Relaxed structures from a DFT study of imidazole adsorbed on β-Si3N4(0001) with 6.0 F and 6.0 NH per nm²

They can include metastable forms and reference structures, such as a clean host or a free molecule. Learned potentials proposed many of the starting structures, and made any amorphous part.

A slab (C3F9H31N62Si45), relaxed in r2SCAN+rVV10 with the first 60 atoms held:
150
Lattice="13.1581 0 0 -6.5791 11.3953 0 0 0 29" pbc="T T F"
H 10.907 0.976 5
H 6.859 1.361 5
H 1.971 1.461 5
H 4.328 4.775 5
H 0.28 5.159 5
H 8.55 5.26 5
H -2.251 8.573 5
H 6.859 8.957 5
H 1.971 9.058 5
H 4.546 1.866 5.36
H -0.657 2.727 5.36
H 9.268 3.005 5.359
H -2.033 5.664 5.36
H 5.922 6.525 5.36
H 2.689 6.803 5.359
H 4.546 9.463 5.36
H -0.657 10.323 5.36
H -3.89 10.602 5.359
N 8.772 0 6.197
Si 10.487 0.212 6.197
Si 7.731 1.379 6.197
Si 1.52 2.207 6.197
N -0.203 2.392 6.197
N 4.609 2.426 6.197
N 8.752 2.779 6.197
N 2.193 3.798 6.197
Si 3.908 4.011 6.197
Si 1.152 5.177 6.197
Si 8.099 6.006 6.197
N -1.97 6.225 6.197
N 6.376 6.191 6.197
N 2.173 6.577 6.197
N -4.386 7.597 6.197
Si -2.672 7.809 6.197
Si 7.731 8.975 6.197
Si 1.52 9.804 6.197
N -0.203 9.989 6.197
N 4.609 10.023 6.197
N -4.406 10.375 6.197
N 4.386 0 7.649
N 10.985 1.02 7.649
N 1.97 1.372 7.649
N 6.782 1.406 7.649
Si 5.059 1.591 7.649
Si -1.152 2.42 7.649
Si 9.251 3.586 7.649
N -2.193 3.799 7.649
N 4.406 4.818 7.649
N 0.203 5.205 7.649
N 8.549 5.171 7.649
Si -1.52 5.389 7.649
Si 5.427 6.218 7.649
Si 2.672 7.384 7.649
N 4.386 7.597 7.649
N -2.173 8.617 7.649
N 1.97 8.969 7.649
N 6.782 9.003 7.649
Si 5.059 9.188 7.649
Si -1.152 10.017 7.649
Si -3.908 11.183 7.649
Si 10.488 0.2 9.092
Si 7.738 1.385 9.092
Si 1.51 2.208 9.094
N -0.219 2.386 9.102
N 4.622 2.417 9.103
N 8.754 2.794 9.102
N 2.193 3.797 9.106
Si 3.91 3.999 9.094
Si 1.161 5.184 9.092
Si 8.088 6.012 9.092
N -1.958 6.214 9.101
N 6.359 6.187 9.105
N 2.178 6.593 9.106
N -4.386 7.599 9.105
Si -2.669 7.799 9.092
Si 7.74 8.987 9.096
Si 1.507 9.806 9.094
N -0.219 9.982 9.101
N 4.622 10.011 9.107
N -4.401 10.393 9.106
N 2.192 11.394 9.106
N 10.947 1.026 10.536
N 1.986 1.394 10.54
N 6.795 1.379 10.538
N 4.373 4.821 10.542
N 0.215 5.172 10.536
N 8.569 5.199 10.536
N -2.199 8.618 10.538
N 1.982 8.993 10.544
N 6.803 8.985 10.548
Si 5.076 1.587 10.569
Si -1.169 2.407 10.562
Si 9.242 3.606 10.564
Si -1.502 5.382 10.562
Si 5.416 6.202 10.573
Si 2.665 7.402 10.572
Si 5.084 9.187 10.575
Si -1.165 10.005 10.566
Si -3.911 11.197 10.579
N 4.388 0.001 10.655
N 10.961 3.798 10.657
N 4.388 7.598 10.676
N -0.155 2.37 11.936
N 4.604 2.484 11.95
N 8.697 2.748 11.941
N 6.437 6.152 11.948
N -1.975 6.28 11.937
N 2.111 6.54 11.947
N -0.151 9.98 11.945
N 4.61 10.097 11.948
Si 10.464 0.23 11.981
Si 7.732 1.36 11.979
Si 1.528 2.217 11.979
Si 3.886 4.014 11.984
Si 1.149 5.147 11.98
Si 8.124 6.021 11.981
Si -2.688 7.813 11.979
Si 7.747 8.965 11.993
Si 1.533 9.823 11.983
N -4.429 10.34 11.967
N 8.772 0.004 12.139
N 2.191 3.794 12.137
N -4.383 7.598 12.136
H 4.597 1.933 12.804
H -0.624 2.591 12.805
H 9.135 3.038 12.806
H -1.95 5.756 12.802
H 5.974 6.414 12.809
H 2.569 6.81 12.808
H 4.652 9.579 12.816
H -0.611 10.369 12.763
H -3.907 10.583 12.812
F 10.925 1.068 13.258
F 1.968 1.403 13.269
F 6.792 1.351 13.265
F 4.342 4.856 13.262
F 0.193 5.133 13.259
F 8.621 5.199 13.256
F -2.204 8.603 13.27
F 6.775 8.929 13.258
F 2.02 9.005 13.267
N -2.316 11.324 14.567
H -0.986 9.68 14.881
H 3.477 1.887 14.953
C -1.296 10.687 15.107
C 4.236 1.159 15.185
N 5.911 0.06 16.032
C 5.253 1.261 16.093
H 0.15 11.199 16.557
H 5.564 2.054 16.75

A slab (C3F9H31N62Si45), relaxed in r2SCAN+rVV10 with the first 60 atoms held:
150
Lattice="13.1581 0 0 -6.5791 11.3953 0 0 0 29" pbc="T T F"
H 10.907 0.976 5
H 6.859 1.361 5
H 1.971 1.461 5
H 4.328 4.775 5
H 0.28 5.159 5
H 8.55 5.26 5
H -2.251 8.573 5
H 6.859 8.957 5
H 1.971 9.058 5
H 4.546 1.866 5.36
H -0.657 2.727 5.36
H 9.268 3.005 5.359
H -2.033 5.664 5.36
H 5.922 6.525 5.36
H 2.689 6.803 5.359
H 4.546 9.463 5.36
H -0.657 10.323 5.36
H -3.89 10.602 5.359
N 8.772 0 6.197
Si 10.487 0.212 6.197
Si 7.731 1.379 6.197
Si 1.52 2.207 6.197
N -0.203 2.392 6.197
N 4.609 2.426 6.197
N 8.752 2.779 6.197
N 2.193 3.798 6.197
Si 3.908 4.011 6.197
Si 1.152 5.177 6.197
Si 8.099 6.006 6.197
N -1.97 6.225 6.197
N 6.376 6.191 6.197
N 2.173 6.577 6.197
N -4.386 7.597 6.197
Si -2.672 7.809 6.197
Si 7.731 8.975 6.197
Si 1.52 9.804 6.197
N -0.203 9.989 6.197
N 4.609 10.023 6.197
N -4.406 10.375 6.197
N 4.386 0 7.649
N 10.985 1.02 7.649
N 1.97 1.372 7.649
N 6.782 1.406 7.649
Si 5.059 1.591 7.649
Si -1.152 2.42 7.649
Si 9.251 3.586 7.649
N -2.193 3.799 7.649
N 4.406 4.818 7.649
N 0.203 5.205 7.649
N 8.549 5.171 7.649
Si -1.52 5.389 7.649
Si 5.427 6.218 7.649
Si 2.672 7.384 7.649
N 4.386 7.597 7.649
N -2.173 8.617 7.649
N 1.97 8.969 7.649
N 6.782 9.003 7.649
Si 5.059 9.188 7.649
Si -1.152 10.017 7.649
Si -3.908 11.183 7.649
N 8.772 0 9.104
Si 10.489 0.204 9.092
Si 7.739 1.386 9.092
Si 1.507 2.21 9.093
N -0.221 2.386 9.107
N 4.622 2.417 9.104
N 8.755 2.794 9.104
N 2.192 3.798 9.104
Si 3.908 4 9.092
Si 1.159 5.183 9.093
Si 8.089 6.008 9.093
N -1.958 6.214 9.104
N 6.361 6.185 9.104
N 2.177 6.591 9.102
N -4.386 7.596 9.105
Si -2.67 7.798 9.092
Si 7.74 8.982 9.092
Si 1.509 9.808 9.091
N -0.219 9.983 9.105
N 4.621 10.014 9.103
N -4.402 10.39 9.104
N 10.951 1.026 10.538
N 1.998 1.4 10.534
N 6.792 1.375 10.536
N 4.37 4.826 10.536
N 0.213 5.173 10.537
N 8.573 5.194 10.537
N -2.21 8.624 10.537
N 1.993 8.993 10.534
N 6.792 8.97 10.536
Si 5.075 1.591 10.571
Si -1.156 2.405 10.585
Si 9.247 3.599 10.571
Si -1.504 5.385 10.571
Si 5.416 6.203 10.569
Si 2.667 7.399 10.566
Si 5.076 9.185 10.566
Si -1.165 10.002 10.57
Si -3.914 11.202 10.568
N 4.387 0.001 10.675
N -2.192 3.796 10.672
N 4.387 7.597 10.669
N 4.614 2.504 11.945
N 8.693 2.739 11.947
N 6.437 6.152 11.944
N -1.972 6.295 11.946
N 2.117 6.54 11.939
N -0.145 9.942 11.946
N 4.606 10.091 11.943
N -4.47 10.339 11.942
Si 10.457 0.224 11.974
Si 7.726 1.351 11.981
Si 1.542 2.216 11.983
N -0.14 2.349 11.956
Si 3.881 4.029 11.981
Si 1.148 5.152 11.981
Si 8.124 6.013 11.981
Si -2.695 7.823 11.981
Si 7.727 8.947 11.979
Si 1.542 9.81 11.977
N 2.19 3.799 12.139
N 8.769 7.596 12.136
N 2.186 11.39 12.129
H 4.608 1.969 12.804
H 9.17 2.995 12.804
H -1.949 5.765 12.809
H 5.967 6.378 12.811
H 2.56 6.821 12.805
H 4.586 9.547 12.796
H -0.609 10.196 12.809
H -4.02 10.621 12.803
H -0.551 2.591 12.865
F 2.096 1.385 13.23
F 10.904 1.051 13.259
F 6.766 1.322 13.255
F 4.342 4.874 13.256
F 0.196 5.175 13.256
F 8.616 5.198 13.259
F -2.24 8.666 13.258
F 6.775 8.938 13.262
F 2.046 8.995 13.254
N -0.217 2.565 14.936
H 12.479 0.482 14.95
C -0.115 1.316 15.335
H 0.839 4.327 15.542
C 0.706 3.267 15.675
N 0.831 1.184 16.297
C 1.368 2.428 16.528
H 1.1 0.328 16.751
H 2.146 2.591 17.253

A slab (C3F9H31N62Si45), relaxed in r2SCAN+rVV10 with the first 60 atoms held:
150
Lattice="13.1581 0 0 -6.5791 11.3953 0 0 0 29" pbc="T T F"
H 10.907 0.976 5
H 6.859 1.361 5
H 1.971 1.461 5
H 4.328 4.775 5
H 0.28 5.159 5
H 8.55 5.26 5
H -2.251 8.573 5
H 6.859 8.957 5
H 1.971 9.058 5
H 4.546 1.866 5.36
H -0.657 2.727 5.36
H 9.268 3.005 5.359
H -2.033 5.664 5.36
H 5.922 6.525 5.36
H 2.689 6.803 5.359
H 4.546 9.463 5.36
H -0.657 10.323 5.36
H -3.89 10.602 5.359
N 8.772 0 6.197
Si 10.487 0.212 6.197
Si 7.731 1.379 6.197
Si 1.52 2.207 6.197
N -0.203 2.392 6.197
N 4.609 2.426 6.197
N 8.752 2.779 6.197
N 2.193 3.798 6.197
Si 3.908 4.011 6.197
Si 1.152 5.177 6.197
Si 8.099 6.006 6.197
N -1.97 6.225 6.197
N 6.376 6.191 6.197
N 2.173 6.577 6.197
N -4.386 7.597 6.197
Si -2.672 7.809 6.197
Si 7.731 8.975 6.197
Si 1.52 9.804 6.197
N -0.203 9.989 6.197
N 4.609 10.023 6.197
N -4.406 10.375 6.197
N 4.386 0 7.649
N 10.985 1.02 7.649
N 1.97 1.372 7.649
N 6.782 1.406 7.649
Si 5.059 1.591 7.649
Si -1.152 2.42 7.649
Si 9.251 3.586 7.649
N -2.193 3.799 7.649
N 4.406 4.818 7.649
N 0.203 5.205 7.649
N 8.549 5.171 7.649
Si -1.52 5.389 7.649
Si 5.427 6.218 7.649
Si 2.672 7.384 7.649
N 4.386 7.597 7.649
N -2.173 8.617 7.649
N 1.97 8.969 7.649
N 6.782 9.003 7.649
Si 5.059 9.188 7.649
Si -1.152 10.017 7.649
Si -3.908 11.183 7.649
N 8.771 0 9.106
Si 10.487 0.201 9.092
Si 7.736 1.386 9.093
Si 1.51 2.21 9.092
N -0.218 2.387 9.101
N 4.622 2.413 9.106
N 8.755 2.794 9.102
N 2.195 3.797 9.105
Si 3.913 3.997 9.096
Si 1.163 5.183 9.091
Si 8.087 6.012 9.092
N -1.958 6.216 9.102
N 6.359 6.186 9.107
N 2.179 6.593 9.105
N -4.387 7.599 9.106
Si -2.67 7.8 9.092
Si 7.739 8.985 9.093
Si 1.508 9.807 9.093
N -0.218 9.982 9.103
N 4.621 10.011 9.106
N -4.405 10.392 9.101
N 10.95 1.026 10.536
N 1.983 1.393 10.539
N 6.794 1.381 10.54
N 4.38 4.81 10.548
N 0.218 5.173 10.536
N 8.573 5.2 10.535
N -2.203 8.619 10.538
N 1.988 8.996 10.541
N 6.797 8.98 10.544
Si 5.074 1.586 10.579
Si -1.167 2.408 10.562
Si 9.249 3.608 10.561
Si -1.498 5.386 10.563
Si 5.414 6.197 10.575
Si 2.663 7.402 10.572
Si 5.078 9.184 10.572
Si -1.163 10.003 10.569
Si -3.911 11.2 10.566
N -2.191 3.801 10.656
N 4.387 7.594 10.676
N -2.193 11.392 10.656
N -0.153 2.369 11.937
N 8.71 2.748 11.935
N 6.439 6.153 11.947
N -1.969 6.287 11.941
N 2.109 6.543 11.947
N -0.151 9.963 11.949
N 4.608 10.095 11.947
N -4.44 10.334 11.946
Si 10.462 0.23 11.98
Si 7.736 1.367 11.979
Si 1.532 2.22 11.979
N 4.59 2.464 11.967
Si 3.89 4.003 11.993
Si 1.152 5.148 11.981
Si 8.125 6.017 11.981
Si -2.688 7.817 11.979
Si 7.741 8.954 11.983
Si 1.534 9.821 11.983
N 8.769 0.004 12.137
N 2.192 3.795 12.136
N -4.382 7.595 12.139
H 4.542 1.892 12.813
H -0.619 2.611 12.802
H 9.136 3.043 12.805
H -1.939 5.762 12.805
H 5.97 6.378 12.816
H 2.567 6.813 12.809
H 4.613 9.564 12.808
H -0.624 10.243 12.804
H -3.871 10.535 12.763
F 10.928 1.065 13.258
F 1.974 1.406 13.271
F 6.81 1.394 13.269
F 4.346 4.862 13.258
F 0.192 5.129 13.256
F 8.621 5.198 13.258
F -2.224 8.635 13.264
F 6.788 8.94 13.267
F 2.035 9.005 13.261
N 4.396 0.155 14.573
H -4.272 11.225 14.892
H -0.093 11.241 14.949
C -3.244 10.984 15.11
C -1.104 10.95 15.181
N -2.892 10.047 16.027
C -1.524 10.011 16.083
H -3.523 9.464 16.549
H -0.993 9.336 16.731
